Relaxed structures from a DFT study of Mo(NMe2)4 adsorbed on bare β-Mo2N(001)

They can include metastable forms and reference structures, such as a clean host or a free molecule. Learned potentials proposed many of the starting structures, and made any amorphous part.

A slab (C8H24Mo65N36), relaxed in r2SCAN+rVV10 with the first 48 atoms held:
133
Lattice="12.0144 0 0 0 12.0144 0 0 0 30" pbc="T T F"
Mo 3.004 0 5
Mo 9.011 0 5
Mo 0 3.004 5
Mo 6.007 3.004 5
Mo 3.004 6.007 5
Mo 9.011 6.007 5
Mo 0 9.011 5
Mo 6.007 9.011 5
N 4.505 1.502 5.111
N 10.513 1.502 5.111
N 1.502 4.505 5.111
N 7.509 4.505 5.111
N 4.505 7.509 5.111
N 10.513 7.509 5.111
N 1.502 10.513 5.111
N 7.509 10.513 5.111
Mo 0 0 5.221
Mo 6.007 0 5.221
Mo 3.004 3.004 5.221
Mo 9.011 3.004 5.221
Mo 0 6.007 5.221
Mo 6.007 6.007 5.221
Mo 3.004 9.011 5.221
Mo 9.011 9.011 5.221
Mo 1.502 1.502 6.975
Mo 7.509 1.502 6.975
Mo 4.505 4.505 6.975
Mo 10.513 4.505 6.975
Mo 1.502 7.509 6.975
Mo 7.509 7.509 6.975
Mo 4.505 10.513 6.975
Mo 10.513 10.513 6.975
N 3.004 0 7.085
N 9.011 0 7.085
N 0 3.004 7.085
N 6.007 3.004 7.085
N 3.004 6.007 7.085
N 9.011 6.007 7.085
N 0 9.011 7.085
N 6.007 9.011 7.085
Mo 4.505 1.502 7.196
Mo 10.513 1.502 7.196
Mo 1.502 4.505 7.196
Mo 7.509 4.505 7.196
Mo 4.505 7.509 7.196
Mo 10.513 7.509 7.196
Mo 1.502 10.513 7.196
Mo 7.509 10.513 7.196
Mo 12.003 5.997 9.012
N 1.51 1.496 9.07
N 7.514 1.507 9.087
N 4.497 4.511 9.065
N 10.514 4.507 9.058
N 1.508 7.515 9.104
N 7.504 7.517 9.066
N 4.495 10.503 9.067
N 10.519 10.503 9.066
Mo 6.017 0.009 9.155
Mo 3.008 3 9.189
Mo 9.018 3.011 9.183
Mo 6 6.01 9.163
Mo 9.005 9.012 9.189
Mo 0.005 12.005 9.172
Mo 6.003 3.009 9.3
Mo 12.008 2.988 9.287
Mo 2.994 6.03 9.331
Mo 8.996 6.002 9.288
Mo 0.022 9.001 9.335
Mo 2.997 9.007 9.264
Mo 6.005 9.014 9.307
Mo 3.002 12.01 9.306
Mo 9.014 12.011 9.299
Mo 4.516 1.516 10.948
Mo 1.488 4.474 10.932
Mo 10.494 7.502 10.932
Mo 10.509 1.506 10.965
Mo 10.431 4.419 11.049
Mo 7.514 4.503 10.963
Mo 7.524 10.527 10.95
Mo 1.487 1.523 11.052
Mo 7.508 1.504 11.073
Mo 4.492 4.491 11.052
N 11.956 5.944 11.076
Mo 4.538 7.472 11.056
Mo 7.527 7.503 11.05
Mo 1.474 10.542 11.065
Mo 10.494 10.516 11.05
Mo 4.59 10.606 11.051
N 11.98 0.035 11.318
N 6.043 5.97 11.301
Mo 1.421 7.41 11.257
N 6.044 0.039 11.387
N 3.008 2.99 11.379
N 8.977 2.968 11.392
N 8.998 9.021 11.374
N 3.145 9.142 11.437
H 0.629 4.995 13.234
N 4.492 7.438 13.245
H 11.276 8.331 13.155
H 3.985 5.385 13.293
H 10.918 6.58 13.298
N 0.954 7.089 13.347
Mo 2.539 8.532 13.262
N 1.488 10.476 13.257
H 11.417 10.11 13.39
H 6.555 7.838 13.525
H 3.407 11.35 13.549
H 2.062 0.475 13.6
C 11.573 7.402 13.649
H 5.524 9.273 13.562
H 2.254 5.487 13.798
C 1.202 5.734 13.839
H 5.624 5.758 13.862
C 4.586 6.113 13.855
C 5.57 8.222 13.857
C 0.197 10.64 13.924
C 2.371 11.467 13.883
H 11.927 11.699 13.96
H 11.364 7.517 14.721
H 0.855 5.587 14.869
H 4.21 6.13 14.888
H 5.548 8.145 14.95
H 0.238 10.245 14.949
H 2.332 11.394 14.975
N 2.534 8.52 15.302
H 4.14 9.9 15.34
H 0.923 7.277 15.843
C 3.503 9.331 16.016
C 1.718 7.855 16.294
H 4.155 8.71 16.652
H 3.005 10.047 16.689
H 2.319 7.176 16.92
H 1.26 8.584 16.981

A slab (C8H24Mo65N36), relaxed in r2SCAN+rVV10 with the first 48 atoms held:
133
Lattice="12.0144 0 0 0 12.0144 0 0 0 30" pbc="T T F"
Mo 3.004 0 5
Mo 9.011 0 5
Mo 0 3.004 5
Mo 6.007 3.004 5
Mo 3.004 6.007 5
Mo 9.011 6.007 5
Mo 0 9.011 5
Mo 6.007 9.011 5
N 4.505 1.502 5.111
N 10.513 1.502 5.111
N 1.502 4.505 5.111
N 7.509 4.505 5.111
N 4.505 7.509 5.111
N 10.513 7.509 5.111
N 1.502 10.513 5.111
N 7.509 10.513 5.111
Mo 0 0 5.221
Mo 6.007 0 5.221
Mo 3.004 3.004 5.221
Mo 9.011 3.004 5.221
Mo 0 6.007 5.221
Mo 6.007 6.007 5.221
Mo 3.004 9.011 5.221
Mo 9.011 9.011 5.221
Mo 1.502 1.502 6.975
Mo 7.509 1.502 6.975
Mo 4.505 4.505 6.975
Mo 10.513 4.505 6.975
Mo 1.502 7.509 6.975
Mo 7.509 7.509 6.975
Mo 4.505 10.513 6.975
Mo 10.513 10.513 6.975
N 3.004 0 7.085
N 9.011 0 7.085
N 0 3.004 7.085
N 6.007 3.004 7.085
N 3.004 6.007 7.085
N 9.011 6.007 7.085
N 0 9.011 7.085
N 6.007 9.011 7.085
Mo 4.505 1.502 7.196
Mo 10.513 1.502 7.196
Mo 1.502 4.505 7.196
Mo 7.509 4.505 7.196
Mo 4.505 7.509 7.196
Mo 10.513 7.509 7.196
Mo 1.502 10.513 7.196
Mo 7.509 10.513 7.196
Mo 8.995 3.023 9.018
N 10.518 4.494 9.047
N 10.519 10.53 9.039
N 1.503 1.485 9.065
N 7.521 1.501 9.057
Mo 2.998 3.003 9.077
N 4.503 4.507 9.065
N 1.494 7.499 9.079
N 7.516 7.514 9.088
N 4.519 10.515 9.09
Mo 0.009 0.008 9.151
Mo 6.043 0.004 9.207
Mo 5.989 6.005 9.182
Mo 12.005 5.977 9.197
Mo 3.039 8.982 9.18
Mo 9.04 9.048 9.198
Mo 0.005 2.974 9.326
Mo 5.998 2.994 9.291
Mo 3.001 6.003 9.291
Mo 9.016 6.018 9.29
Mo 6.026 9.018 9.304
Mo 12.005 9.01 9.312
Mo 2.979 12.008 9.321
Mo 9.016 11.994 9.336
Mo 4.487 1.503 10.944
Mo 1.521 4.497 10.944
Mo 7.495 4.513 10.929
Mo 1.581 10.441 10.943
Mo 10.552 4.566 11.046
Mo 4.514 7.496 10.962
Mo 10.511 7.504 10.955
Mo 7.484 10.488 10.971
Mo 7.42 1.459 11.065
N 8.942 3.063 11.107
Mo 4.567 4.538 11.052
Mo 1.533 7.508 11.057
Mo 7.505 7.466 11.068
Mo 10.44 10.425 11.147
Mo 4.481 10.498 11.073
Mo 1.419 1.544 11.215
Mo 10.414 1.614 11.17
N 3.027 3.004 11.173
N 0.091 11.806 11.287
N 0.028 6.041 11.375
N 6.011 6.015 11.389
N 8.951 8.945 11.373
N 3.053 8.953 11.408
N 5.966 11.975 11.394
H 0.837 3.964 13.137
Mo 11.74 0.6 13.152
H 7.948 2.087 13.211
H 11.031 3.791 13.238
N 1.46 1.944 13.318
N 10.064 1.92 13.291
H 0.836 9.935 13.313
N 10.794 10.519 13.265
H 8.61 0.406 13.38
H 11.701 8.604 13.472
H 3.546 1.725 13.589
H 9.271 3.863 13.563
C 8.741 1.44 13.677
H 2.508 3.741 13.719
H 8.722 10.622 13.706
H 2.627 0.226 13.763
C 1.489 3.334 13.762
C 10.194 3.301 13.756
C 11.876 9.657 13.751
C 2.601 1.296 13.975
C 9.649 10.241 14.136
H 9.516 9.158 14.254
H 8.536 1.523 14.751
H 1.127 3.434 14.794
H 10.414 3.376 14.826
H 11.969 9.718 14.839
H 2.583 1.455 15.058
H 9.803 10.692 15.124
N 11.719 0.501 15.243
H 1.433 11.288 15.272
H 10.068 1.679 15.818
C 0.739 11.79 15.946
C 10.912 1.152 16.244
H 1.336 0.435 16.6
H 0.311 11.015 16.608
H 11.495 1.881 16.838
H 10.51 0.426 16.974

A slab (C8H24Mo65N36), relaxed in r2SCAN+rVV10 with the first 48 atoms held:
133
Lattice="12.0144 0 0 0 12.0144 0 0 0 30" pbc="T T F"
Mo 3.004 0 5
Mo 9.011 0 5
Mo 0 3.004 5
Mo 6.007 3.004 5
Mo 3.004 6.007 5
Mo 9.011 6.007 5
Mo 0 9.011 5
Mo 6.007 9.011 5
N 4.505 1.502 5.111
N 10.513 1.502 5.111
N 1.502 4.505 5.111
N 7.509 4.505 5.111
N 4.505 7.509 5.111
N 10.513 7.509 5.111
N 1.502 10.513 5.111
N 7.509 10.513 5.111
Mo 0 0 5.221
Mo 6.007 0 5.221
Mo 3.004 3.004 5.221
Mo 9.011 3.004 5.221
Mo 0 6.007 5.221
Mo 6.007 6.007 5.221
Mo 3.004 9.011 5.221
Mo 9.011 9.011 5.221
Mo 1.502 1.502 6.975
Mo 7.509 1.502 6.975
Mo 4.505 4.505 6.975
Mo 10.513 4.505 6.975
Mo 1.502 7.509 6.975
Mo 7.509 7.509 6.975
Mo 4.505 10.513 6.975
Mo 10.513 10.513 6.975
N 3.004 0 7.085
N 9.011 0 7.085
N 0 3.004 7.085
N 6.007 3.004 7.085
N 3.004 6.007 7.085
N 9.011 6.007 7.085
N 0 9.011 7.085
N 6.007 9.011 7.085
Mo 4.505 1.502 7.196
Mo 10.513 1.502 7.196
Mo 1.502 4.505 7.196
Mo 7.509 4.505 7.196
Mo 4.505 7.509 7.196
Mo 10.513 7.509 7.196
Mo 1.502 10.513 7.196
Mo 7.509 10.513 7.196
N 1.486 1.496 9.078
N 7.51 1.5 9.063
N 4.507 4.509 9.078
N 10.518 4.506 9.078
N 1.5 7.506 9.061
N 7.517 7.511 9.07
Mo 3.011 9.012 9.076
Mo 9.002 9 9.058
N 4.499 10.51 9.082
N 10.502 10.513 9.061
Mo 5.973 12.005 9.134
Mo 2.988 3.016 9.181
Mo 9.016 2.994 9.19
Mo 0.027 6.005 9.19
Mo 6.034 6.037 9.195
Mo 11.987 12.005 9.207
Mo 2.999 0.015 9.309
Mo 9.056 0.045 9.285
Mo 6.001 2.997 9.296
Mo 12.011 3.003 9.307
Mo 2.977 5.979 9.292
Mo 8.998 5.988 9.311
Mo -0.001 9.018 9.294
Mo 5.96 8.958 9.265
Mo 4.498 1.532 10.947
Mo 10.505 7.518 10.928
Mo 10.518 1.512 10.964
Mo 1.505 4.514 10.972
Mo 7.507 4.492 10.959
Mo 4.54 7.57 11.008
Mo 1.522 10.493 10.951
Mo 7.534 10.511 11.028
Mo 1.534 1.508 11.057
Mo 7.56 1.544 11.055
Mo 4.473 4.492 11.058
Mo 10.502 4.526 11.059
Mo 1.436 7.47 11.052
N 9.054 9.001 11.115
Mo 10.604 10.571 11.062
N 6.003 0.114 11.218
Mo 7.321 7.516 11.193
N 2.992 9.001 11.151
Mo 4.667 10.447 11.211
N 5.959 5.928 11.329
N 0.05 0.046 11.396
N 2.981 3.023 11.39
N 9.043 3.025 11.39
N 12 5.987 11.392
H 9.681 7.699 13.178
Mo 6.216 9.328 13.234
N 7.795 10.749 13.175
H 4.755 0.658 13.296
N 7.551 7.427 13.33
H 2.257 10.09 13.337
N 4.337 10.574 13.333
H 9.863 11.173 13.278
H 9.135 6.03 13.406
H 9.443 9.432 13.391
H 6.503 0.383 13.482
H 8.244 0.788 13.454
H 3.066 0.229 13.581
H 3.344 8.72 13.63
H 6.964 5.421 13.746
C 8.934 7.074 13.688
C 9.133 10.425 13.673
C 7.486 0.038 13.769
H 5.663 6.616 13.837
C 3.206 9.786 13.83
C 4.103 11.95 13.799
C 6.722 6.454 14.05
H 9.14 7.161 14.764
H 9.186 10.517 14.764
H 4.272 0.054 14.876
H 3.036 9.929 14.901
H 7.532 11.996 14.865
H 6.883 6.53 15.131
N 6.22 9.331 15.273
H 8.143 8.478 15.421
H 4.456 10.383 15.787
C 7.377 8.912 16.045
C 5.384 10.047 16.218
H 7.821 9.771 16.576
H 5.909 10.925 16.629
H 7.095 8.186 16.822
H 5.141 9.402 17.075

A slab (C8H24Mo65N36), relaxed in r2SCAN+rVV10 with the first 48 atoms held:
133
Lattice="12.0144 0 0 0 12.0144 0 0 0 30" pbc="T T F"
Mo 3.004 0 5
Mo 9.011 0 5
Mo 0 3.004 5
Mo 6.007 3.004 5
Mo 3.004 6.007 5
Mo 9.011 6.007 5
Mo 0 9.011 5
Mo 6.007 9.011 5
N 4.505 1.502 5.111
N 10.513 1.502 5.111
N 1.502 4.505 5.111
N 7.509 4.505 5.111
N 4.505 7.509 5.111
N 10.513 7.509 5.111
N 1.502 10.513 5.111
N 7.509 10.513 5.111
Mo 0 0 5.221
Mo 6.007 0 5.221
Mo 3.004 3.004 5.221
Mo 9.011 3.004 5.221
Mo 0 6.007 5.221
Mo 6.007 6.007 5.221
Mo 3.004 9.011 5.221
Mo 9.011 9.011 5.221
Mo 1.502 1.502 6.975
Mo 7.509 1.502 6.975
Mo 4.505 4.505 6.975
Mo 10.513 4.505 6.975
Mo 1.502 7.509 6.975
Mo 7.509 7.509 6.975
Mo 4.505 10.513 6.975
Mo 10.513 10.513 6.975
N 3.004 0 7.085
N 9.011 0 7.085
N 0 3.004 7.085
N 6.007 3.004 7.085
N 3.004 6.007 7.085
N 9.011 6.007 7.085
N 0 9.011 7.085
N 6.007 9.011 7.085
Mo 4.505 1.502 7.196
Mo 10.513 1.502 7.196
Mo 1.502 4.505 7.196
Mo 7.509 4.505 7.196
Mo 4.505 7.509 7.196
Mo 10.513 7.509 7.196
Mo 1.502 10.513 7.196
Mo 7.509 10.513 7.196
Mo 2.987 3.023 9.018
N 4.511 4.494 9.047
N 4.512 10.53 9.039
N 1.514 1.501 9.057
N 7.51 1.484 9.065
Mo 9.005 3.003 9.077
N 10.51 4.507 9.065
N 1.509 7.514 9.088
N 7.501 7.499 9.079
N 10.526 10.515 9.09
Mo 0.036 0.004 9.207
Mo 6.017 0.007 9.153
Mo 5.997 5.977 9.197
Mo 11.996 6.005 9.182
Mo 3.032 9.048 9.197
Mo 9.047 8.982 9.179
Mo 6.012 2.974 9.326
Mo 12.005 2.994 9.291
Mo 3.008 6.018 9.291
Mo 9.008 6.003 9.291
Mo 0.019 9.018 9.304
Mo 5.998 9.009 9.312
Mo 3.009 11.994 9.336
Mo 8.986 12.007 9.321
Mo 10.493 1.502 10.944
Mo 1.488 4.513 10.929
Mo 7.528 4.497 10.944
Mo 7.589 10.441 10.942
Mo 4.545 4.565 11.046
Mo 4.503 7.504 10.955
Mo 10.521 7.496 10.962
Mo 1.476 10.488 10.971
Mo 1.412 1.458 11.065
N 2.935 3.063 11.107
Mo 10.574 4.537 11.052
Mo 1.497 7.465 11.068
Mo 7.54 7.507 11.057
Mo 4.433 10.424 11.147
Mo 10.489 10.497 11.073
Mo 7.426 1.544 11.214
Mo 4.407 1.614 11.17
N 9.034 3.003 11.173
N 6.099 11.804 11.287
N 0.003 6.015 11.389
N 6.035 6.04 11.376
N 2.944 8.945 11.372
N 9.06 8.953 11.407
N 11.973 11.975 11.394
H 6.851 3.959 13.147
Mo 5.732 0.597 13.152
H 1.94 2.084 13.213
H 5.024 3.788 13.242
N 4.056 1.917 13.291
N 7.468 1.937 13.319
H 6.842 9.932 13.314
N 4.787 10.517 13.265
H 2.602 0.403 13.374
H 5.692 8.602 13.47
H 9.554 1.708 13.586
H 3.263 3.86 13.562
C 2.733 1.435 13.676
H 8.521 3.729 13.726
H 2.713 10.618 13.703
H 8.63 0.213 13.758
C 4.185 3.297 13.757
C 7.501 3.325 13.769
C 5.867 9.654 13.751
C 8.608 1.282 13.972
C 3.641 10.242 14.136
H 3.509 9.159 14.26
H 2.529 1.514 14.751
H 4.403 3.372 14.828
H 7.14 3.42 14.802
H 5.96 9.714 14.839
H 8.592 1.438 15.056
H 3.792 10.699 15.122
N 5.709 0.497 15.243
H 7.438 11.283 15.276
H 4.056 1.673 15.819
C 6.742 11.785 15.948
C 4.903 1.148 16.244
H 7.339 0.43 16.603
H 6.313 11.012 16.61
H 5.485 1.88 16.836
H 4.503 0.424 16.976

A slab (C8H24Mo65N36), relaxed in rev-vdW-DF2 with the first 48 atoms held:
133
Lattice="12.0456 0 0 0 12.0456 0 0 0 30.078" pbc="T T F"
Mo 3.012 0 5.013
Mo 9.034 0 5.013
Mo 0 3.012 5.013
Mo 6.023 3.012 5.013
Mo 3.012 6.023 5.013
Mo 9.034 6.023 5.013
Mo 0 9.034 5.013
Mo 6.023 9.034 5.013
N 4.517 1.506 5.124
N 10.54 1.506 5.124
N 1.506 4.517 5.124
N 7.529 4.517 5.124
N 4.517 7.529 5.124
N 10.54 7.529 5.124
N 1.506 10.54 5.124
N 7.529 10.54 5.124
Mo 0 0 5.235
Mo 6.023 0 5.235
Mo 3.012 3.012 5.235
Mo 9.034 3.012 5.235
Mo 0 6.023 5.235
Mo 6.023 6.023 5.235
Mo 3.012 9.034 5.235
Mo 9.034 9.034 5.235
Mo 1.506 1.506 6.993
Mo 7.529 1.506 6.993
Mo 4.517 4.517 6.993
Mo 10.54 4.517 6.993
Mo 1.506 7.529 6.993
Mo 7.529 7.529 6.993
Mo 4.517 10.54 6.993
Mo 10.54 10.54 6.993
N 3.012 0 7.103
N 9.034 0 7.103
N 0 3.012 7.103
N 6.023 3.012 7.103
N 3.012 6.023 7.103
N 9.034 6.023 7.103
N 0 9.034 7.103
N 6.023 9.034 7.103
Mo 4.517 1.506 7.215
Mo 10.54 1.506 7.215
Mo 1.506 4.517 7.215
Mo 7.529 4.517 7.215
Mo 4.517 7.529 7.215
Mo 10.54 7.529 7.215
Mo 1.506 10.54 7.215
Mo 7.529 10.54 7.215
N 1.512 1.5 9.095
N 7.53 1.508 9.11
N 4.508 4.523 9.094
N 10.537 4.514 9.085
Mo 12.034 6.012 9.059
N 1.513 7.536 9.128
N 7.523 7.535 9.092
N 4.508 10.531 9.095
N 10.546 10.531 9.093
Mo 6.029 0.006 9.179
Mo 3.013 3.009 9.208
Mo 9.037 3.015 9.203
Mo 6.014 6.025 9.195
Mo 9.031 9.036 9.209
Mo 0.004 12.037 9.198
Mo 9.038 -0.001 9.319
Mo 6.021 3.017 9.319
Mo 12.042 2.999 9.308
Mo 2.997 6.042 9.348
Mo 9.022 6.019 9.308
Mo 0.02 9.021 9.349
Mo 3.008 9.032 9.284
Mo 6.019 9.034 9.325
Mo 3.01 12.042 9.325
Mo 4.53 1.52 10.988
Mo 10.536 1.512 11.005
Mo 1.493 4.486 10.974
Mo 7.534 4.515 11.004
Mo 10.516 7.523 10.969
Mo 7.542 10.557 10.988
Mo 1.5 1.526 11.085
Mo 7.538 1.516 11.105
Mo 10.471 4.445 11.082
Mo 4.509 4.503 11.084
N 11.988 5.965 11.131
Mo 4.553 7.5 11.102
Mo 7.547 7.526 11.084
Mo 10.523 10.541 11.082
Mo 1.477 10.572 11.106
Mo 4.607 10.638 11.089
N 12.012 0.037 11.343
N 6.059 5.988 11.336
Mo 1.425 7.434 11.287
N 6.067 0.047 11.403
N 3.018 3.003 11.397
N 9.011 2.989 11.409
N 9.023 9.044 11.392
N 3.143 9.161 11.434
H 11.314 8.321 13.224
H 0.682 5.008 13.29
N 4.543 7.538 13.294
Mo 2.569 8.591 13.294
N 1.516 10.539 13.3
H 4.085 5.463 13.402
H 11 6.558 13.42
N 1.002 7.112 13.392
H 11.481 10.103 13.442
H 6.611 7.988 13.543
H 2.017 0.542 13.605
H 5.543 9.411 13.56
H 3.414 11.489 13.569
C 11.65 7.405 13.735
H 2.339 5.509 13.788
C 1.281 5.754 13.877
C 4.664 6.228 13.949
C 5.614 8.362 13.882
C 2.37 11.575 13.908
H 5.718 5.896 13.962
C 0.217 10.669 13.974
H 11.944 11.727 13.999
H 11.475 7.545 14.819
H 0.975 5.602 14.929
H 4.288 6.271 14.99
H 5.604 8.306 14.984
H 0.276 10.287 15.011
H 2.332 11.524 15.01
N 2.58 8.6 15.345
H 4.147 10.041 15.366
H 1.018 7.283 15.909
C 3.525 9.453 16.052
C 1.792 7.91 16.35
H 4.201 8.856 16.7
H 2.998 10.163 16.723
H 2.431 7.267 16.991
H 1.297 8.632 17.033

A slab (C8H24Mo65N36), relaxed in vdW-DF2 with the first 48 atoms held:
133
Lattice="12.3616 0 0 0 12.3616 0 0 0 30.867" pbc="T T F"
Mo 3.091 0 5.144
Mo 9.271 0 5.144
Mo 0 3.091 5.144
Mo 6.181 3.091 5.144
Mo 3.091 6.181 5.144
Mo 9.271 6.181 5.144
Mo 0 9.271 5.144
Mo 6.181 9.271 5.144
N 4.635 1.545 5.259
N 10.817 1.545 5.259
N 1.545 4.635 5.259
N 7.726 4.635 5.259
N 4.635 7.726 5.259
N 10.817 7.726 5.259
N 1.545 10.817 5.259
N 7.726 10.817 5.259
Mo 0 0 5.372
Mo 6.181 0 5.372
Mo 3.091 3.091 5.372
Mo 9.271 3.091 5.372
Mo 0 6.181 5.372
Mo 6.181 6.181 5.372
Mo 3.091 9.271 5.372
Mo 9.271 9.271 5.372
Mo 1.545 1.545 7.177
Mo 7.726 1.545 7.177
Mo 4.635 4.635 7.177
Mo 10.817 4.635 7.177
Mo 1.545 7.726 7.177
Mo 7.726 7.726 7.177
Mo 4.635 10.817 7.177
Mo 10.817 10.817 7.177
N 3.091 0 7.29
N 9.271 0 7.29
N 0 3.091 7.29
N 6.181 3.091 7.29
N 3.091 6.181 7.29
N 9.271 6.181 7.29
N 0 9.271 7.29
N 6.181 9.271 7.29
Mo 4.635 1.545 7.404
Mo 10.817 1.545 7.404
Mo 1.545 4.635 7.404
Mo 7.726 4.635 7.404
Mo 4.635 7.726 7.404
Mo 10.817 7.726 7.404
Mo 1.545 10.817 7.404
Mo 7.726 10.817 7.404
N 1.554 1.532 9.343
N 10.819 4.638 9.336
N 4.617 4.651 9.345
Mo 12.357 6.177 9.317
N 7.713 7.735 9.343
N 10.832 10.797 9.345
Mo 6.199 0.018 9.4
N 7.729 1.548 9.36
Mo 9.276 3.095 9.446
Mo 6.163 6.19 9.444
N 1.556 7.737 9.388
N 4.596 10.777 9.361
Mo 0.009 12.344 9.445
Mo 3.097 3.081 9.453
Mo 9.262 9.277 9.453
Mo 9.285 0.001 9.6
Mo 6.181 3.104 9.6
Mo 12.345 3.063 9.588
Mo 9.243 6.164 9.588
Mo 6.176 9.281 9.612
Mo 3.1 12.356 9.613
Mo 3.076 6.219 9.666
Mo 3.062 9.244 9.664
Mo 0.038 9.257 9.665
Mo 10.819 1.544 11.309
Mo 4.65 1.566 11.281
Mo 1.526 4.582 11.255
Mo 7.724 4.637 11.309
Mo 10.762 7.706 11.257
Mo 7.748 10.83 11.282
Mo 1.545 1.576 11.385
Mo 7.747 1.566 11.407
Mo 10.727 4.546 11.388
Mo 4.62 4.609 11.386
Mo 4.669 7.69 11.45
Mo 7.754 7.726 11.385
Mo 10.791 10.803 11.386
Mo 4.772 10.95 11.398
N 12.28 6.098 11.452
Mo 1.513 10.854 11.451
N 12.318 0.039 11.638
N 6.218 6.137 11.638
Mo 1.412 7.599 11.636
N 6.254 0.073 11.696
N 3.097 3.078 11.708
N 9.244 3.063 11.721
N 9.259 9.278 11.708
N 3.355 9.535 11.923
N 4.653 7.713 13.71
Mo 2.648 8.831 13.705
N 1.552 10.85 13.711
N 1.077 7.279 13.817
H 2.302 5.538 13.869
H 4.165 5.639 13.883
H 11.737 8.558 13.894
H 11.831 10.408 13.898
H 2.051 0.551 14
H 0.566 5.22 14.009
H 11.36 6.826 13.953
H 6.725 8.168 14.004
H 5.673 9.587 13.971
H 3.448 11.832 13.961
C 1.377 5.902 14.303
C 12.063 7.604 14.291
C 5.736 8.552 14.307
C 2.416 11.916 14.302
H 5.798 6.051 14.412
C 4.758 6.396 14.398
C 0.243 10.982 14.408
H 12.281 12.03 14.423
H 1.467 5.846 15.394
H 4.398 6.471 15.433
H 11.988 7.645 15.384
H 5.697 8.524 15.401
H 0.318 10.621 15.443
H 2.394 11.877 15.396
H 4.211 10.359 15.746
N 2.683 8.867 15.803
H 1.23 7.462 16.469
C 3.625 9.788 16.465
C 1.953 8.163 16.864
H 4.328 9.24 17.112
H 3.093 10.505 17.11
H 2.644 7.604 17.517
H 1.415 8.873 17.513
